Relaxed structures from a DFT study of interstitial H near the interface of nitrided SiO2 on the polar faces of 4H-SiC

They can include metastable forms and reference structures, such as a clean host or a free molecule. Learned potentials proposed many of the starting structures, and made any amorphous part.

A periodic cell (C83H4N13O62Si122, charge +1), relaxed in r2SCAN:
284
Lattice="11.0972 0 0 -0.4268 11.089 0 -0.4669 -0.38 26.8402" pbc="T T T"
C 8.008 0.734 0.543
C 6.505 7.131 0.495
C 2.008 2.044 0.708
C 3.339 7.292 0.718
C 0.254 7.973 0.696
C 10.139 2.973 0.772
N 5.001 1.407 0.923
N 7.112 3.563 0.918
N 4.121 4.225 0.937
C 1.223 5.076 0.853
N 8.445 8.897 0.902
N 5.418 9.692 0.884
N 10.571 11.013 0.902
N 9.257 5.859 0.977
N 2.467 10.269 0.955
Si 9.748 1.171 1.306
Si 6.694 1.88 1.348
Si 5.773 4.596 1.278
Si 5.03 8.023 1.315
Si 10.102 9.349 1.309
Si 7.141 10.089 1.277
Si 1.586 0.338 1.386
Si 3.712 2.558 1.364
Si 0.769 3.348 1.416
Si 8.796 4.156 1.412
Si 2.941 5.525 1.434
Si 8.154 7.193 1.389
Si 2.025 8.573 1.358
Si 4.138 10.818 1.386
Si -0.135 6.275 1.462
C 5.87 4.912 3.138
C 9.697 1.167 3.206
C 6.718 1.884 3.229
C 8.002 7.107 3.246
C 5.002 7.838 3.198
C 2.01 8.525 3.243
C 10.154 9.275 3.217
C 7.145 10.073 3.191
C 1.591 0.403 3.265
C 3.708 2.612 3.251
C 0.752 3.359 3.28
C 8.836 4.118 3.268
C 2.89 5.586 3.285
C -0.108 6.314 3.307
C 4.146 10.774 3.266
Si 5.429 3.125 3.848
Si 6.282 0.174 3.891
Si 3.293 0.898 3.913
Si 0.311 1.633 3.89
Si 8.416 2.383 3.88
Si 2.456 3.854 3.913
Si 10.556 4.588 3.913
Si 7.57 5.373 3.863
Si 4.591 6.112 3.859
Si 1.602 6.814 3.911
Si 9.713 7.574 3.905
Si 6.717 8.343 3.858
Si 3.716 9.051 3.886
Si 0.74 9.767 3.894
Si 8.858 10.521 3.852
C 5.441 3.14 5.743
C 6.283 0.169 5.781
C 3.299 0.903 5.795
C 0.309 1.635 5.776
C 8.421 2.38 5.768
C 2.452 3.862 5.788
C 10.554 4.595 5.788
C 7.558 5.355 5.753
C 4.595 6.091 5.753
C 1.597 6.816 5.793
C 9.698 7.564 5.784
C 6.707 8.314 5.758
C 3.72 9.034 5.78
C 0.739 9.763 5.781
C 8.848 10.509 5.752
Si 1.589 0.398 6.407
Si 9.698 1.139 6.393
Si 6.714 1.895 6.401
Si 3.736 2.634 6.402
Si 0.741 3.362 6.407
Si 8.836 4.114 6.389
Si 5.861 4.859 6.4
Si 2.888 5.59 6.404
Si -0.12 6.329 6.409
Si 7.986 7.076 6.404
Si 5.006 7.81 6.408
Si 2.017 8.538 6.43
Si 10.127 9.285 6.415
Si 7.139 10.029 6.406
Si 4.149 10.759 6.422
C 1.59 0.389 8.281
C 9.695 1.13 8.268
C 6.709 1.891 8.29
C 3.743 2.63 8.279
C 0.742 3.363 8.283
C 8.83 4.116 8.262
C 5.855 4.847 8.29
C 2.888 5.588 8.283
C -0.126 6.332 8.282
C 7.987 7.066 8.297
C 5 7.799 8.299
C 2.013 8.534 8.321
C 10.125 9.283 8.303
C 7.133 10.018 8.295
C 4.146 10.751 8.311
Si -0.112 -0.082 8.937
Si 7.99 0.655 8.928
Si 5.003 1.391 8.937
Si 2.042 2.104 8.886
Si 10.097 2.865 8.863
Si 7.136 3.619 8.928
Si 4.153 4.352 8.942
Si 1.172 5.12 8.889
Si 9.273 5.828 8.928
Si 6.279 6.569 8.939
Si 8.418 8.794 8.937
Si 5.426 9.516 8.945
Si 3.296 7.302 8.957
Si 0.298 8.044 8.954
Si 2.435 10.258 8.959
C 2.049 2.089 10.746
C 10.089 2.858 10.712
C -0.107 -0.078 10.84
C 7.99 0.653 10.824
C 4.996 1.385 10.831
C 7.141 3.617 10.823
C 1.171 5.127 10.75
C 9.275 5.82 10.831
C 6.279 6.563 10.835
C 8.419 8.796 10.829
C 5.418 9.501 10.844
C 4.152 4.348 10.851
C 3.284 7.289 10.863
C 0.284 8.036 10.86
C 2.426 10.247 10.868
Si 0.736 3.355 11.155
Si 9.711 1.164 11.437
Si 6.703 1.892 11.442
Si 8.868 4.083 11.442
Si 7.993 7.066 11.441
Si 1.592 0.413 11.506
Si 3.708 2.619 11.463
Si 5.868 4.84 11.48
Si 2.85 5.559 11.495
Si -0.119 6.295 11.493
Si 4.99 7.768 11.499
Si 1.988 8.513 11.496
Si 10.122 9.297 11.481
Si 7.124 10.017 11.453
Si 4.144 10.742 11.465
C 0.735 3.344 12.879
C 9.727 1.186 13.336
C 6.687 1.897 13.31
C 7.998 7.072 13.306
C 7.115 10.023 13.339
C 3.69 2.623 13.372
C 8.9 4.065 13.365
C 5.904 4.843 13.395
C 2.828 5.516 13.436
C -0.131 6.267 13.449
C 4.97 7.735 13.424
C 1.968 8.497 13.383
C 10.114 9.323 13.392
C 4.139 10.722 13.356
C 1.592 0.428 13.499
Si 6.26 0.171 13.945
Si 0.359 1.853 13.904
Si 8.407 2.371 13.934
Si 2.214 3.748 13.896
Si -0.374 4.396 13.909
Si 7.658 5.346 13.931
Si 3.683 8.994 13.943
Si 8.81 10.566 13.945
Si 3.335 0.899 14.008
Si 5.424 3.137 13.993
Si 9.672 7.597 13.974
Si 6.7 8.28 13.977
Si 4.556 5.973 14.07
Si 1.563 6.74 14.092
Si 0.717 9.754 14.086
C 0.737 3.312 15.201
H 6.713 8.281 15.458
O 3.64 0.972 15.633
O 8.392 2.193 15.575
O 7.926 5.475 15.55
O 3.48 8.945 15.569
O 8.569 10.74 15.583
N 6.31 0.409 15.691
O 4.567 5.68 15.715
N 9.486 7.792 15.691
N 5.38 3.101 15.755
N 0.731 9.43 15.838
N 1.617 6.792 15.874
Si 7.933 0.75 16.195
Si 5.063 1.46 16.291
H 0.722 3.285 16.29
Si 2.127 8.431 16.305
Si 8.969 6.33 16.448
Si 5.015 4.483 16.745
O 10.34 5.447 16.693
Si -0.632 8.788 16.725
Si 0.587 6.255 17.189
O 6.135 5.119 17.749
O 0.006 7.68 17.745
O 7.939 0.829 17.778
O 3.904 3.91 17.833
O 8.227 6.738 17.8
O 2.58 8.37 17.835
O 4.908 1.498 17.909
O 9.772 9.707 17.869
O 1.095 5.632 18.629
Si 6.881 6.295 18.566
Si 3.986 2.562 18.744
O 5.932 7.603 18.718
O 0.233 0.671 18.935
O 2.511 1.95 18.982
Si 7.59 0.324 19.259
O 5.996 10.282 19.282
O 2.017 10.375 19.349
Si 9.982 10.461 19.281
Si 2.432 8.813 19.365
Si 1.713 0.711 19.602
Si 5.5 8.791 19.732
O 8.524 10.791 19.843
O 7.442 5.761 19.989
O 3.911 8.746 20.007
O 7.333 1.663 20.129
Si 0.661 6.331 20.064
O 1.391 7.804 20.115
O 4.628 2.774 20.208
O 10.126 6.138 20.284
O -0.401 9.792 20.62
Si 8.773 5.396 20.837
O 8.907 3.763 20.883
O 6.193 8.421 21.134
O 1.487 0.799 21.223
Si 7.883 2.586 21.348
O 1.268 5.605 21.396
Si 5.114 2.536 21.719
O 6.534 3.297 21.942
Si 0.247 10.626 21.875
O 5.417 0.99 22.136
O 7.798 10.074 22.312
O 8.446 5.848 22.365
O 8.565 1.628 22.469
Si 6.595 9.036 22.546
O 3.951 3.039 22.715
O 10.596 0.038 22.85
O 1.291 9.816 22.831
Si 9.015 0.179 23.045
Si 1.37 5.732 22.993
O 5.371 9.771 23.3
Si 5.299 0.191 23.54
O 2.503 6.798 23.456
O 6.997 7.808 23.474
O 1.825 4.304 23.58
O 0 6.163 23.732
Si 7.708 6.401 23.666
O 3.742 0.159 23.899
Si 3.136 3.495 24.011
Si 2.081 10.261 24.182
O 6.614 5.356 24.306
O 8.645 -0.028 24.628
O 6.158 0.869 24.762
O 8.764 6.678 24.838
Si 3.089 7.413 24.816
O 4.185 4.393 24.873
O 4.681 7.03 24.858
O 2.725 8.965 24.905
O 2.604 2.363 25.01
Si 5.245 5.536 25.096
Si 10.223 6.082 25.092
O 1.516 -0.008 25.169
O -0.069 2.091 25.198
O 8.284 2.377 25.314
O 10.01 4.481 25.404
Si 7.616 0.875 25.502
Si 1.386 1.532 25.676
Si 9.751 2.917 25.785
O -0.19 7.16 26.131
O 2.549 6.663 26.157
H 6.258 7.342 26.444
H 0.811 4.694 26.604
O 5.558 5.439 26.831

A periodic cell (C83H4N13O62Si122, net moment 1 μB), relaxed in r2SCAN:
284
Lattice="11.0972 0 0 -0.4268 11.089 0 -0.4669 -0.38 26.8402" pbc="T T T"
C 7.986 0.714 0.545
C 2.025 2.057 0.714
C 3.283 7.284 0.697
C 0.211 7.945 0.689
C 10.128 2.938 0.796
C 6.339 6.515 0.758
N 5.002 1.375 0.926
C 1.214 5.055 0.865
N 8.388 8.771 0.901
N 5.383 9.56 0.879
N 2.443 10.248 0.943
N 10.541 10.968 0.9
N 7.092 3.608 0.972
N 4.191 4.282 0.974
N 9.25 5.818 1.008
Si 7.1 10.001 1.208
Si 9.727 1.135 1.31
Si 5.02 7.846 1.287
Si 1.993 8.548 1.335
Si 10.054 9.285 1.302
Si 1.573 0.323 1.363
Si 6.678 1.902 1.354
Si 3.755 2.587 1.364
Si 0.762 3.33 1.427
Si 8.775 4.131 1.433
Si 5.84 4.775 1.438
Si 2.942 5.511 1.428
Si 8.05 7.066 1.41
Si 4.128 10.758 1.367
Si -0.158 6.246 1.468
C 9.682 1.131 3.214
C 6.708 1.854 3.243
C 4.991 7.769 3.201
C 1.991 8.495 3.231
C 10.126 9.236 3.213
C 7.127 10.025 3.167
C 1.576 0.376 3.252
C 3.711 2.589 3.26
C 0.744 3.331 3.293
C 8.829 4.085 3.3
C 5.854 4.825 3.304
C 2.881 5.561 3.296
C -0.12 6.284 3.318
C 7.979 7.052 3.282
C 4.138 10.732 3.252
Si 8.831 10.483 3.84
Si 6.278 0.134 3.872
Si 3.285 0.868 3.894
Si 0.298 1.602 3.886
Si 8.405 2.35 3.89
Si 5.424 3.086 3.9
Si 2.451 3.826 3.914
Si 10.546 4.558 3.923
Si 7.555 5.325 3.924
Si 4.582 6.059 3.907
Si 1.59 6.784 3.909
Si 9.689 7.535 3.907
Si 6.699 8.298 3.855
Si 3.708 9.003 3.865
Si 0.721 9.737 3.876
C 6.276 0.134 5.777
C 3.289 0.871 5.788
C 0.299 1.604 5.778
C 8.411 2.348 5.783
C 5.431 3.09 5.789
C 2.446 3.832 5.798
C 10.547 4.566 5.803
C 7.556 5.321 5.804
C 4.579 6.06 5.795
C 1.587 6.788 5.799
C 9.688 7.534 5.793
C 6.694 8.28 5.767
C 3.71 9.001 5.773
C 0.726 9.734 5.774
C 8.834 10.477 5.751
Si 1.58 0.368 6.399
Si 9.688 1.106 6.392
Si 6.706 1.856 6.414
Si 3.726 2.598 6.411
Si 0.734 3.332 6.408
Si 8.832 4.081 6.407
Si 5.851 4.821 6.421
Si 2.875 5.56 6.416
Si -0.129 6.301 6.411
Si 7.977 7.048 6.416
Si 4.994 7.782 6.415
Si 2.007 8.511 6.421
Si 10.116 9.256 6.409
Si 7.127 9.996 6.403
Si 4.141 10.727 6.41
C 1.584 0.364 8.28
C 9.689 1.103 8.273
C 6.706 1.86 8.305
C 3.732 2.602 8.291
C 0.735 3.335 8.29
C 8.827 4.087 8.28
C 5.847 4.82 8.311
C 2.877 5.561 8.295
C -0.133 6.307 8.288
C 7.98 7.044 8.311
C 4.992 7.776 8.309
C 2.005 8.51 8.321
C 10.118 9.259 8.305
C 7.126 9.993 8.3
C 4.139 10.726 8.309
Si -0.117 -0.107 8.934
Si 7.986 0.627 8.934
Si 4.997 1.365 8.939
Si 2.034 2.078 8.889
Si 10.093 2.836 8.868
Si 7.13 3.591 8.936
Si 4.144 4.325 8.949
Si 1.163 5.094 8.892
Si 9.267 5.804 8.933
Si 6.272 6.545 8.944
Si 8.412 8.771 8.939
Si 5.42 9.494 8.946
Si 3.288 7.278 8.957
Si 0.291 8.021 8.951
Si 2.43 10.234 8.954
C 10.086 2.835 10.719
C -0.109 -0.097 10.841
C 7.988 0.633 10.833
C 4.992 1.365 10.836
C 2.044 2.068 10.752
C 7.138 3.597 10.832
C 1.165 5.106 10.755
C 9.271 5.801 10.836
C 6.275 6.545 10.841
C 8.415 8.779 10.835
C 5.414 9.484 10.848
C 4.146 4.328 10.859
C 3.28 7.27 10.865
C 0.279 8.018 10.862
C 2.424 10.229 10.867
Si 0.732 3.334 11.158
Si 9.709 1.143 11.44
Si 6.7 1.872 11.445
Si 8.865 4.064 11.442
Si 7.99 7.048 11.441
Si 1.59 0.394 11.505
Si 3.704 2.6 11.466
Si 5.865 4.822 11.482
Si 2.845 5.54 11.494
Si -0.121 6.276 11.492
Si 4.986 7.752 11.496
Si 1.985 8.495 11.492
Si 10.118 9.281 11.48
Si 7.12 9.999 11.459
Si 4.14 10.726 11.466
C 0.735 3.328 12.883
C 9.726 1.171 13.34
C 6.684 1.884 13.315
C 7.999 7.059 13.307
C 7.111 10.009 13.347
C 3.689 2.611 13.377
C 8.901 4.051 13.363
C 5.904 4.832 13.398
C 2.825 5.504 13.434
C -0.128 6.253 13.449
C 4.969 7.724 13.42
C 1.968 8.486 13.378
C 10.113 9.313 13.391
C 4.137 10.713 13.358
C 1.593 0.417 13.499
Si 0.358 1.839 13.907
Si 8.407 2.359 13.932
Si 2.213 3.736 13.898
Si -0.374 4.383 13.909
Si 7.662 5.332 13.931
Si 3.684 8.984 13.936
Si 6.256 0.16 13.953
Si 3.335 0.888 14.014
Si 5.423 3.128 13.995
Si 9.677 7.584 13.964
Si 6.699 8.264 13.978
Si 8.805 10.554 13.952
Si 4.552 5.964 14.06
Si 1.567 6.733 14.089
Si 0.719 9.745 14.078
C 0.735 3.301 15.205
O 7.952 5.456 15.548
H 6.711 8.257 15.459
O 3.64 0.97 15.641
O 8.39 2.193 15.573
O 3.49 8.944 15.561
O 8.556 10.74 15.589
N 6.303 0.411 15.699
O 4.554 5.684 15.703
N 9.506 7.78 15.677
N 5.378 3.106 15.758
N 0.739 9.432 15.828
N 1.633 6.798 15.87
Si 7.925 0.756 16.201
Si 5.059 1.467 16.302
H 0.72 3.275 16.294
Si 2.136 8.44 16.302
Si 8.987 6.325 16.44
Si 5.014 4.499 16.738
O 10.358 5.449 16.711
Si -0.62 8.781 16.707
Si 0.613 6.26 17.186
O 6.126 5.173 17.72
O 0.032 7.689 17.733
O 7.922 0.871 17.78
O 3.915 3.936 17.836
O 8.225 6.778 17.762
O 2.598 8.42 17.829
O 9.761 9.696 17.835
O 4.909 1.522 17.919
Si 6.874 6.353 18.529
O 1.162 5.659 18.613
O 5.952 7.678 18.692
O 0.276 0.659 18.836
Si 3.996 2.595 18.758
O 2.514 1.993 18.968
Si 10.008 10.475 19.226
Si 7.62 0.386 19.282
O 6.024 10.345 19.325
Si 2.468 8.857 19.364
O 2.071 10.424 19.369
Si 1.721 0.743 19.572
Si 5.534 8.841 19.743
O 8.999 -0.246 19.799
O 7.433 5.818 19.942
Si 0.683 6.379 20.029
O 3.946 8.782 20.005
O 7.407 1.736 20.142
O 10.141 6.22 20.118
O 1.431 7.839 20.099
O 4.623 2.815 20.222
O -0.377 9.81 20.563
Si 8.804 5.523 20.752
O 8.925 3.895 20.861
O 6.234 8.45 21.141
O 1.423 0.863 21.175
Si 7.917 2.712 21.343
O 1.191 5.652 21.392
Si 5.126 2.618 21.742
Si 0.211 10.674 21.83
O 6.546 3.386 21.908
O 5.434 1.073 22.148
O 8.574 6.135 22.222
O 7.595 10.43 22.165
O 8.654 1.841 22.497
Si 6.606 9.207 22.502
O 10.527 0.048 22.774
O 3.983 3.12 22.755
O 1.262 9.902 22.796
Si 8.973 0.333 23.002
Si 1.293 5.782 22.996
O 5.306 9.809 23.245
O 2.347 6.922 23.442
O 7.336 8.162 23.45
Si 5.278 0.239 23.528
O 1.83 4.373 23.549
Si 7.729 6.608 23.492
O 6.396 5.704 23.666
O -0.099 6.13 23.731
O 3.717 0.226 23.866
Si 3.183 3.662 24.039
Si 2.035 10.357 24.155
O 8.629 0.021 24.571
O 4.589 7.318 24.693
O 6.14 0.872 24.767
O 4.198 4.68 24.782
Si 5.295 5.861 24.829
O 8.635 6.536 24.81
Si 2.99 7.523 24.789
O 2.572 9.059 24.93
O 1.503 0.131 25.121
O 2.647 2.533 25.068
Si 10.126 6.052 25.093
O -0.056 2.159 25.206
O 8.266 2.375 25.344
Si 7.599 0.871 25.509
O 9.983 4.47 25.459
Si 1.421 1.651 25.679
Si 9.732 2.912 25.818
H 6.585 9.204 25.922
O 2.526 6.7 26.118
O -0.288 7.145 26.118
O 6.131 5.867 26.207
H 0.792 4.682 26.615

A periodic cell (C83H4N13O62Si122, net moment 1 μB), relaxed in r2SCAN:
284
Lattice="11.0972 0 0 -0.4268 11.089 0 -0.4669 -0.38 26.8402" pbc="T T T"
C 6.533 7.158 0.325
C 8.007 0.739 0.561
C 2.029 2.056 0.722
C 3.343 7.295 0.7
C 0.249 7.97 0.7
C 10.144 2.967 0.8
N 5.014 1.409 0.94
C 1.237 5.076 0.868
N 8.454 8.902 0.913
N 5.423 9.675 0.894
N 10.58 11.012 0.914
N 7.117 3.597 0.968
N 4.157 4.254 0.965
N 9.27 5.853 0.983
N 2.475 10.271 0.959
Si 9.752 1.167 1.32
Si 8.116 7.169 1.343
Si 5.069 7.955 1.273
Si 2.034 8.567 1.343
Si 10.102 9.344 1.317
Si 7.139 10.079 1.283
Si 1.599 0.341 1.389
Si 6.695 1.917 1.37
Si 3.749 2.587 1.379
Si 0.779 3.349 1.429
Si 8.783 4.16 1.428
Si 5.812 4.73 1.393
Si 2.971 5.524 1.432
Si 4.154 10.809 1.391
Si -0.133 6.268 1.467
C 9.7 1.153 3.222
C 7.984 7.076 3.229
C 5.019 7.799 3.186
C 2.016 8.51 3.238
C 10.156 9.259 3.227
C 7.149 10.054 3.203
C 1.595 0.39 3.273
C 6.722 1.867 3.257
C 3.717 2.596 3.275
C 0.76 3.348 3.296
C 8.843 4.107 3.293
C 5.858 4.813 3.303
C 2.899 5.576 3.297
C -0.104 6.301 3.316
C 4.153 10.756 3.275
Si 6.29 0.155 3.897
Si 3.298 0.882 3.917
Si 0.316 1.62 3.896
Si 8.418 2.371 3.894
Si 5.433 3.094 3.909
Si 2.468 3.842 3.921
Si 10.559 4.575 3.922
Si 7.557 5.343 3.894
Si 4.607 6.074 3.887
Si 1.609 6.798 3.91
Si 9.7 7.552 3.893
Si 6.718 8.316 3.851
Si 3.732 9.021 3.871
Si 0.746 9.749 3.892
Si 8.859 10.505 3.857
C 6.289 0.146 5.795
C 3.3 0.881 5.806
C 0.313 1.618 5.787
C 8.423 2.362 5.788
C 5.44 3.094 5.801
C 2.459 3.844 5.804
C 10.559 4.578 5.802
C 7.566 5.337 5.787
C 4.594 6.073 5.785
C 1.599 6.8 5.801
C 9.695 7.545 5.785
C 6.711 8.291 5.765
C 3.726 9.012 5.779
C 0.743 9.744 5.786
C 8.851 10.492 5.762
Si 1.592 0.379 6.41
Si 9.701 1.122 6.399
Si 6.717 1.868 6.424
Si 3.737 2.608 6.423
Si 0.747 3.346 6.413
Si 8.841 4.097 6.403
Si 5.862 4.832 6.414
Si 2.89 5.573 6.414
Si -0.118 6.313 6.408
Si 7.988 7.056 6.413
Si 5.01 7.79 6.415
Si 2.023 8.52 6.427
Si 10.129 9.265 6.412
Si 7.142 10.006 6.409
Si 4.154 10.737 6.422
C 1.592 0.372 8.29
C 9.699 1.112 8.28
C 6.716 1.869 8.315
C 3.74 2.61 8.301
C 0.744 3.345 8.295
C 8.835 4.098 8.28
C 5.858 4.829 8.309
C 2.889 5.57 8.297
C -0.124 6.316 8.289
C 7.991 7.051 8.311
C 5.004 7.784 8.311
C 2.017 8.517 8.327
C 10.129 9.265 8.309
C 7.138 10 8.306
C 4.149 10.732 8.319
Si -0.109 -0.1 8.94
Si 7.996 0.635 8.939
Si 5.006 1.373 8.946
Si 2.042 2.086 8.896
Si 10.101 2.846 8.872
Si 7.14 3.6 8.939
Si 1.173 5.103 8.894
Si 9.276 5.812 8.934
Si 6.282 6.552 8.946
Si 8.422 8.777 8.943
Si 4.154 4.335 8.951
Si 3.299 7.286 8.96
Si 0.302 8.028 8.955
Si 5.43 9.5 8.95
Si 2.439 10.241 8.961
C 10.092 2.841 10.724
C -0.104 -0.094 10.848
C 7.995 0.637 10.838
C 4.999 1.37 10.843
C 2.05 2.073 10.759
C 7.145 3.602 10.837
C 1.172 5.112 10.759
C 9.278 5.805 10.84
C 6.282 6.549 10.845
C 8.422 8.782 10.839
C 4.154 4.333 10.863
C 3.287 7.275 10.871
C 0.287 8.022 10.867
C 5.422 9.487 10.853
C 2.43 10.233 10.874
Si 0.738 3.34 11.162
Si 9.715 1.148 11.446
Si 6.707 1.877 11.449
Si 8.871 4.069 11.448
Si 7.996 7.051 11.445
Si 1.595 0.398 11.51
Si 3.711 2.604 11.47
Si 5.871 4.826 11.486
Si 2.852 5.545 11.498
Si -0.115 6.281 11.497
Si 4.993 7.755 11.502
Si 1.991 8.499 11.498
Si 10.125 9.283 11.485
Si 7.127 10.002 11.462
Si 4.147 10.728 11.47
C 0.738 3.332 12.888
C 9.73 1.173 13.347
C 6.69 1.885 13.319
C 8.002 7.06 13.313
C 7.117 10.01 13.35
C 3.693 2.612 13.38
C 8.904 4.053 13.373
C 5.907 4.832 13.403
C 2.83 5.505 13.44
C 4.973 7.724 13.429
C 1.971 8.487 13.386
C 10.117 9.312 13.398
C 4.141 10.711 13.362
C 1.595 0.417 13.505
C -0.126 6.255 13.456
Si 0.363 1.841 13.912
Si 8.411 2.359 13.941
Si 2.218 3.738 13.902
Si -0.37 4.385 13.916
Si 7.662 5.333 13.937
Si 3.687 8.983 13.945
Si 6.261 0.159 13.952
Si 3.337 0.888 14.012
Si 5.427 3.127 13.998
Si 9.677 7.585 13.974
Si 6.703 8.266 13.983
Si 8.811 10.554 13.955
Si 4.556 5.963 14.069
Si 1.569 6.732 14.095
Si 0.721 9.745 14.086
C 0.741 3.302 15.21
H 6.715 8.262 15.464
O 3.64 0.963 15.638
O 8.392 2.185 15.584
O 7.935 5.461 15.556
O 3.486 8.939 15.572
O 8.564 10.733 15.594
N 6.307 0.4 15.697
O 4.558 5.674 15.713
N 9.495 7.782 15.69
N 5.382 3.095 15.761
N 0.734 9.426 15.839
N 1.626 6.791 15.877
Si 7.928 0.744 16.205
Si 5.062 1.453 16.295
H 0.727 3.276 16.299
Si 2.131 8.431 16.309
Si 8.973 6.324 16.449
Si 5.012 4.482 16.744
O 10.345 5.444 16.706
Si -0.627 8.779 16.721
Si 0.598 6.252 17.188
O 6.121 5.145 17.74
O 0.018 7.678 17.742
O 7.919 0.838 17.788
O 3.906 3.909 17.832
O 8.218 6.755 17.785
O 2.587 8.397 17.839
O 4.902 1.491 17.91
O 9.762 9.691 17.859
O 1.126 5.639 18.62
Si 6.869 6.323 18.552
Si 3.987 2.561 18.744
O 5.938 7.641 18.717
O 0.251 0.656 18.884
O 2.505 1.964 18.974
Si 7.6 0.351 19.284
O 6.007 10.307 19.331
Si 9.992 10.461 19.259
Si 2.445 8.831 19.373
O 2.043 10.397 19.373
Si 1.71 0.723 19.593
O 8.974 -0.275 19.826
Si 5.511 8.808 19.76
O 7.424 5.787 19.969
Si 0.658 6.352 20.041
O 3.921 8.755 20.017
O 7.371 1.697 20.145
O 1.402 7.816 20.107
O 4.638 2.763 20.198
O 10.117 6.179 20.178
O -0.393 9.798 20.597
Si 8.779 5.466 20.796
O 8.895 3.835 20.89
O 1.439 0.834 21.203
O 6.196 8.417 21.163
Si 7.881 2.652 21.361
O 1.196 5.622 21.39
Si 5.1 2.548 21.724
O 6.51 3.332 21.93
Si 0.218 10.65 21.862
O 5.43 1.012 22.153
O 7.669 10.268 22.235
O 8.522 6.027 22.288
O 8.598 1.744 22.499
Si 6.588 9.119 22.546
O 3.893 3.021 22.675
O 10.546 0.039 22.815
O 1.27 9.863 22.819
Si 8.977 0.261 23.037
Si 1.291 5.742 22.993
O 5.323 9.777 23.297
O 2.386 6.841 23.443
O 1.77 4.307 23.536
O 7.186 7.997 23.498
Si 5.284 0.208 23.554
Si 7.718 6.494 23.586
O -0.085 6.145 23.733
O 3.723 0.193 23.89
O 6.498 5.481 23.931
Si 3.106 3.536 23.976
Si 2.057 10.301 24.177
O 8.623 -0.009 24.61
O 4.156 4.495 24.734
O 4.635 7.136 24.676
O 6.147 0.867 24.779
Si 3.045 7.449 24.778
Si 5.239 5.645 24.908
O 8.675 6.559 24.869
O 2.665 8.996 24.897
O 2.595 2.421 25.013
Si 10.17 6.052 25.116
O 1.507 0.035 25.165
O -0.076 2.087 25.215
O 8.277 2.374 25.341
O 10.024 4.455 25.434
Si 7.605 0.875 25.528
Si 1.395 1.57 25.693
Si 9.746 2.903 25.82
O 2.572 6.677 26.129
O -0.237 7.153 26.127
H 6.304 7.471 26.351
O 5.678 5.522 26.517
H 0.82 4.692 26.618
